Relaxed crystal structures

Ti4Zn3Ga (Pmmm), relaxed in PBEsol:
{"group": "Pmmm", "cell": {"a": 3.812, "b": 3.955, "c": 7.903}, "sites": [["Ti", "1a", 0, 0, 0], ["Ti", "1c", 0, 0, 0.5], ["Ti", "2r", 0, 0.5, 0.2503], ["Zn", "1f", 0.5, 0.5, 0], ["Zn", "2s", 0.5, 0, 0.2467], ["Ga", "1h", 0.5, 0.5, 0.5]]}
